Relaxed structures from a DFT study of these cases:
- the reaction Ru(PhEt)(Et-chd) → Ru(PhEt)* + Et-chd (Ru(PhEt)(Et-chd) = (1-ethyl-1,4-cyclohexadiene)(ethylbenzene)ruthenium) on amorphous Si3N4 with 4.3 NH2 and 4.3 NH per nm²
- the reaction N-H* + Ru(PhEt)(Et-chd) → N-Ru(Et-chd)(PhEt·H)* (Ru(PhEt)(Et-chd) = (1-ethyl-1,4-cyclohexadiene)(ethylbenzene)ruthenium) on amorphous Si3N4 with 4.3 NH2 and 4.3 NH per nm²
- the reaction N-H* + Ru(PhEt)(Et-chd) → N-Ru(PhEt)(Et-chd·H)* (Ru(PhEt)(Et-chd) = (1-ethyl-1,4-cyclohexadiene)(ethylbenzene)ruthenium) on amorphous Si3N4 with 4.3 NH2 and 4.3 NH per nm²
- (1-ethyl-1,4-cyclohexadiene)(ethylbenzene)ruthenium adsorbed on amorphous Si3N4 with 4.3 NH2 and 4.3 NH per nm²

They can include metastable forms and reference structures, such as a clean host or a free molecule. Learned potentials proposed many of the starting structures, and made any amorphous part.

A slab (C16H50N46RuSi31), relaxed in r2SCAN+rVV10 with the first 39 atoms held:
144
Lattice="10.7284 0 0 0.5929 10.8538 0 0 0 32.5" pbc="T T F"
H 2.188 4.547 6
H 5.754 2.33 6.18
H 10.494 4.26 6.169
H 3.997 7.335 6.398
H 6.981 8.052 6.418
H 3.483 2.948 6.589
H 6.258 10.457 6.727
H 5.228 4.858 6.786
Si 1.007 4.578 6.898
H 1.956 8.568 7.009
H 10.335 1.802 7.178
N 3.734 6.919 7.282
Si 5.192 1.868 7.478
N 3.711 2.662 7.536
N 8.811 6.255 7.483
H 2.967 10.382 7.474
N 5.474 0.144 7.553
H 8.732 0.884 7.606
H 11.187 8.916 7.608
N 0.959 6.191 7.706
Si 7.428 7.49 7.714
N 8.138 0.096 7.828
Si 4.791 5.75 7.882
Si 2.231 7.385 7.867
N 10.335 8.554 8.019
N 1.193 3.546 8.276
Si 10.277 6.88 8.401
N 3.258 10.443 8.433
Si 10.619 2.415 8.501
N 6.178 6.616 8.522
Si 6.696 0.455 8.708
N 6.376 2.136 8.84
Si 2.89 3.427 8.774
Si 9.291 9.658 8.783
Si 8.696 4.95 8.914
N 7.897 8.588 8.904
N 9.094 3.269 8.985
N 3.942 4.813 9.137
N 2.371 7.853 9.543
Si 2.257 0.798 9.612
N 0.537 1.142 9.562
Si 3.472 9.263 9.641
Si 7.495 3.029 9.848
N 9.788 5.978 9.782
N 7.28 4.75 9.907
N 3.079 2.262 9.996
N 4.975 8.642 9.986
Si 6.624 8.932 10.007
Si 6.406 6.202 10.218
N 7.103 10.533 10.342
N 9.653 10.522 10.302
Si 3.924 5.072 10.829
N 3.398 10.567 10.814
Si 10.53 0.266 10.9
Si 2.005 7.064 11.112
N 6.933 7.643 11.149
N 4.996 6.272 11.229
N 2.312 5.331 11.306
Si 10.047 5.752 11.433
N 7.784 2.453 11.468
Si 8.438 10.291 11.486
Si 3.646 2.438 11.625
N 4.648 3.77 11.606
Si 4.788 7.948 11.623
N 0.958 9.676 11.616
N 0.413 7.036 11.747
N 10.507 4.108 11.761
N 3.082 8.02 12.128
N 4.721 1.246 12.243
N 10.473 1.354 12.272
Si 9.438 2.77 12.264
N 8.975 8.812 12.302
Si 4.328 10.7 12.282
Si 1.418 4.231 12.373
Si 10.647 8.546 12.407
Si 6.438 1.733 12.539
H 5.091 4.005 12.491
N 8.77 6.047 12.533
N 2.207 2.693 12.574
Si 7.898 7.495 12.563
N 5.221 9.281 12.694
Si 2.134 9.347 12.842
H 6.186 9.564 12.847
N 7.265 0.259 12.862
H 8.414 5.257 13.06
Si 1.257 1.392 13.271
N 2.907 10.818 13.338
H 7.648 0.021 13.765
N 6.253 2.793 13.855
N 9.079 3.228 13.905
N 0.861 8.757 13.869
N 1.226 4.809 14
N 7.002 7.426 14.004
H 0.792 5.723 14.071
H 7.036 3.333 14.198
H 6.15 7.911 14.236
H 9.848 3.784 14.273
H 8.934 2.453 14.542
H 5.497 2.674 14.51
H 5.24 5.631 14.531
H 3.375 7.255 14.454
H 2.072 4.834 14.557
H 0.993 8.038 14.567
H 7.368 6.925 14.798
N 0.83 1.667 14.912
H 0.726 2.633 15.197
H 4.017 4.525 15.176
C 4.505 5.51 15.328
H 6.083 9.734 15.261
C 3.561 6.695 15.364
H 1.436 1.186 15.562
H 3.692 10.27 15.658
C 5.648 9.54 16.233
C 2.678 6.759 16.475
H 1.796 7.395 16.459
C 4.287 9.876 16.477
C 5.133 5.683 16.693
H 6.184 5.447 16.849
Ru 4.504 7.728 17.004
H 2.447 4.644 17.114
H 7.44 8.674 17.079
H 1.722 10.083 17.081
C 6.412 8.966 17.262
C 2.774 5.635 17.483
H 2.196 1.441 17.744
C 4.255 5.74 17.81
C 3.704 9.719 17.761
C 2.301 10.19 18.004
H 2.181 5.863 18.373
C 1.688 0.796 18.464
C 5.807 8.69 18.511
H 0.664 1.156 18.58
H 5.034 3.28 18.783
C 4.465 9.098 18.775
H 1.824 9.556 18.756
C 4.718 5.39 19.195
H 5.781 5.632 19.298
H 6.374 8.187 19.284
H 2.204 0.909 19.42
H 3.434 3.65 19.424
C 4.493 3.906 19.496
H 4.028 8.927 19.752
H 4.181 5.996 19.934
H 4.832 3.646 20.502

A slab (C16H50N46RuSi31), relaxed in r2SCAN+rVV10 with the first 39 atoms held:
144
Lattice="10.7284 0 0 0.5929 10.8538 0 0 0 32.5" pbc="T T F"
H 2.188 4.547 6
H 5.754 2.33 6.18
H 10.494 4.26 6.169
H 3.997 7.335 6.398
H 6.981 8.052 6.418
H 3.483 2.948 6.589
H 6.258 10.457 6.727
H 5.228 4.858 6.786
Si 1.007 4.578 6.898
H 1.956 8.568 7.009
H 10.335 1.802 7.178
N 3.734 6.919 7.282
Si 5.192 1.868 7.478
N 3.711 2.662 7.536
N 8.811 6.255 7.483
H 2.967 10.382 7.474
N 5.474 0.144 7.553
H 8.732 0.884 7.606
H 11.187 8.916 7.608
N 0.959 6.191 7.706
Si 7.428 7.49 7.714
N 8.138 0.096 7.828
Si 4.791 5.75 7.882
Si 2.231 7.385 7.867
N 10.335 8.554 8.019
N 1.193 3.546 8.276
Si 10.277 6.88 8.401
N 3.258 10.443 8.433
Si 10.619 2.415 8.501
N 6.178 6.616 8.522
Si 6.696 0.455 8.708
N 6.376 2.136 8.84
Si 2.89 3.427 8.774
Si 9.291 9.658 8.783
Si 8.696 4.95 8.914
N 7.897 8.588 8.904
N 9.094 3.269 8.985
N 3.942 4.813 9.137
N 2.371 7.853 9.543
Si 2.264 0.795 9.616
N 0.542 1.139 9.56
Si 3.486 9.26 9.63
Si 7.496 3.029 9.837
N 9.797 5.966 9.787
N 7.275 4.741 9.895
N 3.074 2.264 10.002
N 4.98 8.625 9.998
Si 6.638 8.918 10.04
Si 6.423 6.201 10.218
N 7.104 10.531 10.343
N 9.649 10.529 10.309
Si 3.917 5.095 10.823
N 3.428 10.559 10.808
Si 10.529 0.269 10.895
Si 1.965 7.064 11.099
N 7.028 7.594 11.108
N 5.011 6.281 11.247
N 2.29 5.34 11.264
Si 10.032 5.745 11.447
N 7.786 2.454 11.456
Si 8.432 10.339 11.503
Si 3.651 2.448 11.628
N 4.632 3.791 11.597
Si 4.707 7.943 11.616
N 0.97 9.683 11.607
N 10.517 4.108 11.805
N 0.384 7.049 11.761
N 3.035 7.994 12.135
N 4.74 1.266 12.241
N 10.482 1.356 12.268
Si 9.433 2.773 12.269
N 8.974 8.865 12.348
Si 4.379 10.703 12.264
Si 1.449 4.259 12.385
Si 10.645 8.575 12.415
Si 6.451 1.762 12.534
H 5.114 4.014 12.462
N 8.727 6.031 12.519
Si 7.927 7.523 12.547
N 2.223 2.702 12.596
N 5.254 9.274 12.595
Si 2.149 9.369 12.834
N 7.386 0.38 12.896
Si 1.267 1.396 13.232
H 8.573 5.33 13.235
N 2.946 10.833 13.317
H 5.807 9.126 13.435
H 7.84 10.652 13.71
N 6.199 2.856 13.824
N 9.012 3.205 13.906
N 1.521 4.983 13.943
N 0.864 8.812 13.873
N 7.09 7.727 14.045
H 1.062 5.873 14.073
H 6.933 3.454 14.17
H 6.415 7.028 14.335
H 8.594 2.439 14.424
H 5.418 2.727 14.446
H 9.858 3.462 14.407
H 4.388 4.859 14.515
H 3.121 6.978 14.589
H 0.961 8.15 14.63
H 1.375 4.38 14.74
N 0.773 1.798 14.842
H 7.698 7.919 14.831
H 10.694 1.272 15.154
C 4.671 5.613 15.24
C 3.911 6.814 15.308
H 1.511 1.651 15.521
H 6.292 4.455 16.095
C 5.742 5.39 16.135
C 4.264 7.786 16.272
H 3.695 8.707 16.343
H 2.272 3.687 16.399
H 8.736 6.155 16.526
H 4.46 2.6 16.753
H 0.65 5.428 17.113
C 6.046 6.317 17.168
C 5.294 7.531 17.201
C 2.416 4.226 17.33
Ru 3.877 5.797 17.306
H 8.442 7.718 17.3
C 8.517 6.643 17.481
C 4.378 2.692 17.843
C 1.295 5.058 17.913
H 2.844 1.165 18.032
H 5.502 8.258 17.98
C 7.218 6.101 18.08
H 9.363 6.47 18.149
H 4.493 0.541 18.182
H 5.391 2.869 18.222
C 3.496 3.862 18.177
H 7.324 5.031 18.28
C 3.84 1.382 18.425
C 2.127 6.187 18.489
H 1.746 7.203 18.485
H 0.65 4.536 18.645
H 7.022 6.584 19.04
C 3.193 5.821 19.35
H 3.76 1.441 19.513
C 3.397 4.345 19.612
H 3.64 6.556 20.01
H 4.346 4.177 20.129
H 2.604 3.863 20.211

A slab (C16H50N46RuSi31), relaxed in r2SCAN+rVV10 with the first 39 atoms held:
144
Lattice="10.7284 0 0 0.5929 10.8538 0 0 0 32.5" pbc="T T F"
H 2.188 4.547 6
H 5.754 2.33 6.18
H 10.494 4.26 6.169
H 3.997 7.335 6.398
H 6.981 8.052 6.418
H 3.483 2.948 6.589
H 6.258 10.457 6.727
H 5.228 4.858 6.786
Si 1.007 4.578 6.898
H 1.956 8.568 7.009
H 10.335 1.802 7.178
N 3.734 6.919 7.282
Si 5.192 1.868 7.478
N 3.711 2.662 7.536
N 8.811 6.255 7.483
H 2.967 10.382 7.474
N 5.474 0.144 7.553
H 8.732 0.884 7.606
H 11.187 8.916 7.608
N 0.959 6.191 7.706
Si 7.428 7.49 7.714
N 8.138 0.096 7.828
Si 4.791 5.75 7.882
Si 2.231 7.385 7.867
N 10.335 8.554 8.019
N 1.193 3.546 8.276
Si 10.277 6.88 8.401
N 3.258 10.443 8.433
Si 10.619 2.415 8.501
N 6.178 6.616 8.522
Si 6.696 0.455 8.708
N 6.376 2.136 8.84
Si 2.89 3.427 8.774
Si 9.291 9.658 8.783
Si 8.696 4.95 8.914
N 7.897 8.588 8.904
N 9.094 3.269 8.985
N 3.942 4.813 9.137
N 2.371 7.853 9.543
Si 2.257 0.798 9.612
N 0.538 1.145 9.565
Si 3.473 9.263 9.638
Si 7.495 3.029 9.849
N 9.79 5.976 9.783
N 7.28 4.749 9.907
N 3.076 2.264 9.999
N 4.976 8.639 9.983
Si 6.624 8.932 10.007
Si 6.406 6.202 10.218
N 7.103 10.533 10.341
N 9.653 10.528 10.302
Si 3.924 5.074 10.827
N 3.403 10.566 10.809
Si 10.53 0.27 10.905
Si 2.004 7.066 11.112
N 6.935 7.642 11.148
N 4.997 6.272 11.23
N 2.313 5.334 11.308
Si 10.047 5.752 11.436
N 7.782 2.45 11.469
Si 8.437 10.297 11.484
Si 3.65 2.441 11.626
N 4.654 3.771 11.601
Si 4.787 7.948 11.621
N 0.958 9.674 11.606
N 10.509 4.108 11.773
N 0.413 7.037 11.751
N 3.081 8.021 12.128
N 4.722 1.245 12.239
N 10.48 1.351 12.286
Si 9.437 2.769 12.271
N 8.971 8.817 12.301
Si 4.328 10.699 12.279
Si 1.42 4.239 12.381
Si 10.644 8.551 12.403
Si 6.435 1.735 12.541
H 5.085 4.017 12.487
N 8.767 6.049 12.533
N 2.221 2.706 12.587
Si 7.897 7.496 12.564
N 5.224 9.282 12.686
Si 2.133 9.352 12.834
H 6.19 9.563 12.831
N 7.275 0.27 12.862
H 8.441 5.259 13.08
Si 1.283 1.408 13.28
N 2.906 10.817 13.324
H 8.182 10.832 13.775
N 6.235 2.769 13.875
N 9.038 3.265 13.89
N 0.855 8.776 13.868
N 1.233 4.821 14.008
N 7.01 7.44 14.012
H 0.778 5.724 14.081
H 6.943 3.42 14.178
H 9.837 3.738 14.305
H 6.164 7.932 14.253
H 8.737 2.534 14.522
H 5.417 2.719 14.459
H 3.351 7.277 14.464
H 2.085 4.869 14.555
H 5.226 5.67 14.557
H 0.988 8.06 14.569
H 7.371 6.921 14.797
N 0.985 1.782 14.921
H 0.803 2.748 15.156
H 4.015 4.565 15.231
H 5.89 9.856 15.164
C 4.497 5.556 15.361
C 3.546 6.736 15.383
H 0.43 1.147 15.474
H 3.531 10.355 15.744
C 5.538 9.65 16.166
C 2.668 6.811 16.498
H 1.78 7.439 16.475
C 4.188 9.946 16.505
C 5.133 5.756 16.719
H 6.185 5.526 16.875
H 7.402 8.808 16.863
Ru 4.491 7.801 17
C 6.385 9.076 17.124
H 2.456 4.705 17.174
H 1.655 9.994 17.336
C 2.778 5.704 17.524
H 2.026 1.438 17.617
C 4.26 5.826 17.839
C 3.707 9.773 17.831
C 2.317 10.218 18.179
H 2.189 5.944 18.413
C 5.875 8.775 18.413
C 1.684 0.864 18.481
H 0.67 1.186 18.726
C 4.555 9.17 18.781
H 5.07 3.389 18.851
H 1.952 9.648 19.037
H 6.506 8.277 19.139
C 4.734 5.503 19.228
H 2.331 1.107 19.326
H 5.794 5.758 19.322
H 3.468 3.754 19.487
C 4.525 4.021 19.555
H 4.195 8.985 19.787
H 4.193 6.115 19.958
H 4.867 3.783 20.564

A slab (C16H50N46RuSi31), relaxed in r2SCAN+rVV10 with the first 39 atoms held:
144
Lattice="10.7284 0 0 0.5929 10.8538 0 0 0 32.5" pbc="T T F"
H 2.188 4.547 6
H 5.754 2.33 6.18
H 10.494 4.26 6.169
H 3.997 7.335 6.398
H 6.981 8.052 6.418
H 3.483 2.948 6.589
H 6.258 10.457 6.727
H 5.228 4.858 6.786
Si 1.007 4.578 6.898
H 1.956 8.568 7.009
H 10.335 1.802 7.178
N 3.734 6.919 7.282
Si 5.192 1.868 7.478
N 3.711 2.662 7.536
N 8.811 6.255 7.483
H 2.967 10.382 7.474
N 5.474 0.144 7.553
H 8.732 0.884 7.606
H 11.187 8.916 7.608
N 0.959 6.191 7.706
Si 7.428 7.49 7.714
N 8.138 0.096 7.828
Si 4.791 5.75 7.882
Si 2.231 7.385 7.867
N 10.335 8.554 8.019
N 1.193 3.546 8.276
Si 10.277 6.88 8.401
N 3.258 10.443 8.433
Si 10.619 2.415 8.501
N 6.178 6.616 8.522
Si 6.696 0.455 8.708
N 6.376 2.136 8.84
Si 2.89 3.427 8.774
Si 9.291 9.658 8.783
Si 8.696 4.95 8.914
N 7.897 8.588 8.904
N 9.094 3.269 8.985
N 3.942 4.813 9.137
N 2.371 7.853 9.543
Si 2.263 0.795 9.615
N 0.542 1.136 9.556
Si 3.487 9.26 9.629
Si 7.496 3.029 9.834
N 9.798 5.964 9.788
N 7.275 4.741 9.894
N 3.073 2.263 10.001
N 4.98 8.622 9.996
Si 6.638 8.919 10.039
Si 6.424 6.2 10.218
N 7.102 10.533 10.343
N 9.647 10.524 10.309
Si 3.917 5.097 10.823
N 3.43 10.56 10.807
Si 10.528 0.265 10.89
Si 1.965 7.069 11.101
N 7.031 7.594 11.106
N 5.013 6.282 11.248
N 2.292 5.346 11.271
N 7.789 2.452 11.449
Si 10.033 5.746 11.45
Si 8.428 10.347 11.505
Si 3.646 2.448 11.628
N 4.623 3.791 11.599
Si 4.706 7.943 11.616
N 0.971 9.683 11.609
N 10.523 4.112 11.817
N 11.11 7.054 11.759
N 3.037 7.993 12.141
N 4.736 1.271 12.252
N 10.477 1.354 12.256
Si 9.432 2.77 12.261
Si 4.376 10.705 12.266
Si 1.458 4.259 12.385
Si 10.641 8.579 12.416
N 8.969 8.872 12.356
Si 6.446 1.778 12.534
H 5.094 4.014 12.471
N 8.724 6.031 12.519
Si 7.927 7.524 12.545
N 2.215 2.693 12.592
N 5.256 9.278 12.589
Si 2.148 9.364 12.841
N 7.378 0.391 12.897
Si 1.257 1.387 13.226
H 8.595 5.342 13.252
N 2.942 10.832 13.317
H 5.837 9.137 13.409
H 7.838 10.665 13.714
N 6.223 2.91 13.791
N 9.014 3.198 13.896
N 0.859 8.809 13.875
N 1.564 4.967 13.958
N 7.083 7.727 14.045
H 6.972 3.52 14.08
H 1.195 5.905 14.05
H 8.554 2.451 14.406
H 9.862 3.414 14.411
H 6.444 7.003 14.354
H 5.467 2.863 14.453
H 0.968 8.131 14.615
H 1.213 4.374 14.701
N 0.726 1.777 14.828
H 7.697 7.948 14.819
H 5.345 5.338 15.014
H 10.625 1.258 15.092
H 3.323 2.942 15.133
H 4.585 8.461 15.288
H 1.43 1.612 15.537
H 7.619 4.54 15.725
H 3.202 6.407 15.658
H 2.989 8.921 15.876
C 5.691 5.484 16.037
H 5.087 1.402 16.101
C 3.908 8.395 16.143
C 3.475 2.866 16.207
C 7.141 5.239 16.412
H 7.773 6.146 16.438
C 3.637 6.934 16.514
H 1.977 4.358 16.645
C 4.488 2.035 16.745
C 4.893 6.228 16.948
H 4.365 8.937 16.975
C 2.698 3.67 17.067
H 2.901 6.899 17.326
Ru 4.839 4.129 17.475
C 6.919 4.6 17.765
H 7.568 3.8 18.105
H 6.372 7.457 18.066
C 4.668 2.001 18.154
C 5.603 6.677 18.215
C 2.904 3.653 18.471
H 5.457 1.386 18.574
C 6.132 5.339 18.685
H 4.872 7.072 18.925
C 3.882 2.787 19.03
H 2.296 4.28 19.109
H 6.169 5.11 19.745
C 4.136 2.711 20.513
H 5.211 2.575 20.663
H 3.663 1.797 20.893
H 4.046 4.838 20.911
C 3.651 3.907 21.321
H 2.562 3.977 21.327
H 3.978 3.822 22.358

A slab (C16H50N46RuSi31), relaxed in r2SCAN+rVV10 with the first 39 atoms held:
144
Lattice="10.7284 0 0 0.5929 10.8538 0 0 0 32.5" pbc="T T F"
H 2.188 4.547 6
H 5.754 2.33 6.18
H 10.494 4.26 6.169
H 3.997 7.335 6.398
H 6.981 8.052 6.418
H 3.483 2.948 6.589
H 6.258 10.457 6.727
H 5.228 4.858 6.786
Si 1.007 4.578 6.898
H 1.956 8.568 7.009
H 10.335 1.802 7.178
N 3.734 6.919 7.282
Si 5.192 1.868 7.478
N 3.711 2.662 7.536
N 8.811 6.255 7.483
H 2.967 10.382 7.474
N 5.474 0.144 7.553
H 8.732 0.884 7.606
H 11.187 8.916 7.608
N 0.959 6.191 7.706
Si 7.428 7.49 7.714
N 8.138 0.096 7.828
Si 4.791 5.75 7.882
Si 2.231 7.385 7.867
N 10.335 8.554 8.019
N 1.193 3.546 8.276
Si 10.277 6.88 8.401
N 3.258 10.443 8.433
Si 10.619 2.415 8.501
N 6.178 6.616 8.522
Si 6.696 0.455 8.708
N 6.376 2.136 8.84
Si 2.89 3.427 8.774
Si 9.291 9.658 8.783
Si 8.696 4.95 8.914
N 7.897 8.588 8.904
N 9.094 3.269 8.985
N 3.942 4.813 9.137
N 2.371 7.853 9.543
Si 2.264 0.795 9.616
N 0.543 1.139 9.56
Si 3.485 9.26 9.63
Si 7.495 3.029 9.837
N 9.8 5.964 9.787
N 7.275 4.741 9.894
N 3.076 2.263 10
N 4.979 8.624 9.998
Si 6.637 8.918 10.038
Si 6.423 6.201 10.217
N 7.103 10.531 10.342
N 9.648 10.529 10.308
Si 3.918 5.096 10.823
N 3.427 10.559 10.809
Si 10.527 0.27 10.894
Si 1.966 7.067 11.101
N 7.028 7.594 11.104
N 5.011 6.281 11.248
N 2.293 5.343 11.27
Si 10.036 5.744 11.448
N 7.784 2.456 11.457
Si 8.43 10.338 11.502
Si 3.653 2.447 11.626
N 4.633 3.791 11.599
Si 4.707 7.943 11.617
N 0.969 9.684 11.606
N 10.524 4.11 11.816
N 0.386 7.05 11.762
N 3.035 7.995 12.138
N 4.74 1.265 12.24
N 10.478 1.358 12.266
Si 9.43 2.775 12.272
N 8.973 8.864 12.347
Si 4.377 10.703 12.266
Si 1.456 4.259 12.389
Si 10.644 8.576 12.415
Si 6.449 1.762 12.537
H 5.094 4.03 12.47
N 8.728 6.029 12.514
Si 7.928 7.52 12.54
N 2.225 2.698 12.591
N 5.252 9.275 12.595
Si 2.147 9.37 12.835
N 7.385 0.38 12.893
Si 1.264 1.398 13.229
H 8.576 5.327 13.231
N 2.942 10.834 13.319
H 5.817 9.129 13.428
H 7.85 10.659 13.714
N 6.202 2.826 13.85
N 8.999 3.219 13.9
N 0.86 8.815 13.873
N 1.558 4.964 13.961
N 7.078 7.717 14.029
H 6.874 3.517 14.14
H 1.114 5.861 14.098
H 6.393 7.021 14.298
H 8.528 2.482 14.415
H 5.347 2.801 14.381
H 9.846 3.437 14.418
H 0.953 8.16 14.636
H 1.344 4.338 14.728
H 4.149 4.881 14.717
N 0.756 1.815 14.829
H 3.186 7.137 14.764
H 7.677 7.887 14.827
H 10.679 1.284 15.139
C 4.608 5.622 15.362
C 4.032 6.922 15.404
H 1.486 1.687 15.519
H 6.235 4.341 16.063
C 5.775 5.321 16.125
H 8.857 5.833 16.064
H 3.074 3.105 16.208
C 4.54 7.873 16.299
H 4.089 8.856 16.367
H 1.552 4.962 16.891
H 8.871 7.42 16.85
C 6.311 6.274 17.013
C 8.824 6.342 17.032
C 5.64 7.527 17.138
H 2.74 0.807 17.194
H 4.439 2.637 17.214
C 3.375 2.897 17.242
Ru 4.113 5.98 17.474
H 9.714 6.061 17.596
C 2.587 1.707 17.797
H 1.517 1.927 17.826
C 2.175 5.092 17.773
C 7.552 5.969 17.8
H 6.001 8.243 17.869
H 7.57 4.902 18.037
C 3.18 4.134 18.075
H 1.121 6.835 18.474
H 2.901 1.476 18.817
H 7.523 6.506 18.752
C 1.738 6.031 18.879
C 3.097 6.57 19.276
C 3.703 4.155 19.501
H 4.586 3.516 19.581
C 4.095 5.613 19.59
H 3.204 7.603 19.589
H 1.171 5.552 19.697
H 4.98 5.904 20.147
H 2.981 3.819 20.266

A slab (C16H50N46RuSi31), relaxed in r2SCAN+rVV10 with the first 39 atoms held:
144
Lattice="10.7284 0 0 0.5929 10.8538 0 0 0 32.5" pbc="T T F"
H 2.188 4.547 6
H 5.754 2.33 6.18
H 10.494 4.26 6.169
H 3.997 7.335 6.398
H 6.981 8.052 6.418
H 3.483 2.948 6.589
H 6.258 10.457 6.727
H 5.228 4.858 6.786
Si 1.007 4.578 6.898
H 1.956 8.568 7.009
H 10.335 1.802 7.178
N 3.734 6.919 7.282
Si 5.192 1.868 7.478
N 3.711 2.662 7.536
N 8.811 6.255 7.483
H 2.967 10.382 7.474
N 5.474 0.144 7.553
H 8.732 0.884 7.606
H 11.187 8.916 7.608
N 0.959 6.191 7.706
Si 7.428 7.49 7.714
N 8.138 0.096 7.828
Si 4.791 5.75 7.882
Si 2.231 7.385 7.867
N 10.335 8.554 8.019
N 1.193 3.546 8.276
Si 10.277 6.88 8.401
N 3.258 10.443 8.433
Si 10.619 2.415 8.501
N 6.178 6.616 8.522
Si 6.696 0.455 8.708
N 6.376 2.136 8.84
Si 2.89 3.427 8.774
Si 9.291 9.658 8.783
Si 8.696 4.95 8.914
N 7.897 8.588 8.904
N 9.094 3.269 8.985
N 3.942 4.813 9.137
N 2.371 7.853 9.543
Si 2.262 0.794 9.616
N 0.54 1.139 9.561
Si 3.485 9.26 9.628
Si 7.495 3.029 9.839
N 9.802 5.961 9.788
N 7.274 4.741 9.892
N 3.081 2.259 9.994
N 4.979 8.624 9.998
Si 6.638 8.917 10.039
Si 6.424 6.2 10.217
N 7.097 10.531 10.345
N 9.638 10.527 10.314
Si 3.915 5.099 10.82
N 3.428 10.558 10.808
Si 10.52 0.269 10.892
Si 1.959 7.07 11.098
N 7.033 7.591 11.102
N 5.011 6.282 11.25
N 2.288 5.347 11.257
N 7.783 2.463 11.462
Si 10.037 5.745 11.451
Si 8.42 10.341 11.511
Si 3.652 2.445 11.619
N 4.626 3.794 11.599
Si 4.702 7.944 11.614
N 0.966 9.677 11.583
N 10.525 4.111 11.828
N 11.107 7.056 11.761
N 3.033 7.992 12.14
N 4.741 1.27 12.241
N 10.474 1.351 12.27
Si 9.43 2.773 12.278
Si 4.381 10.706 12.262
Si 1.466 4.256 12.378
Si 10.636 8.582 12.419
N 8.957 8.866 12.372
Si 6.447 1.777 12.548
H 5.073 4.033 12.476
N 8.726 6.025 12.515
Si 7.917 7.511 12.548
N 2.217 2.687 12.57
N 5.256 9.275 12.593
Si 2.139 9.376 12.819
N 7.382 0.391 12.901
Si 1.264 1.395 13.222
H 8.586 5.327 13.238
N 2.944 10.833 13.314
H 5.783 9.12 13.447
H 7.859 10.677 13.727
N 6.19 2.846 13.858
N 9.002 3.21 13.908
N 1.63 4.957 13.94
N 0.858 8.841 13.857
N 7.034 7.645 14.038
H 1.3 5.902 14.082
H 6.88 3.504 14.184
H 6.365 6.914 14.25
H 8.544 2.47 14.43
H 5.328 2.83 14.376
H 9.842 3.452 14.425
H 1.352 4.366 14.713
H 3.161 7.149 14.668
H 0.949 8.251 14.676
N 0.781 1.821 14.833
H 7.618 7.787 14.853
H 10.707 1.295 15.159
H 10.395 6.268 15.424
H 1.527 1.689 15.506
H 9.714 8.675 15.591
C 3.215 7.269 15.745
H 3.172 9.435 15.711
H 3.145 5.145 16.116
C 3.221 8.544 16.329
C 10.381 6.775 16.387
C 9.68 8.112 16.526
H 0.613 4.256 16.639
C 3.21 6.122 16.578
H 8.836 4.072 16.718
H 8.623 8.043 16.848
Ru 1.522 7.385 17.311
H 9.609 2.704 17.535
C 10.79 4.537 17.542
H 10.819 9.802 17.512
C 9.456 3.785 17.572
C 10.59 6.025 17.577
C 10.596 8.74 17.554
C 3.258 8.655 17.748
C 3.35 6.241 17.989
H 3.213 9.636 18.207
H 0.676 4.226 18.394
H 8.897 4.014 18.482
H 3.394 5.347 18.596
C 3.395 7.513 18.591
C 10.793 8 18.748
H 8.976 6.741 18.926
C 10.076 6.672 18.852
H 11.173 8.486 19.642
H 10.426 6.109 19.721
C 3.529 7.705 20.077
H 4.59 7.863 20.307
H 3.026 8.639 20.342
H 1.947 6.354 20.664
H 3.561 5.652 20.806
C 2.983 6.569 20.931
H 3.02 6.834 21.988
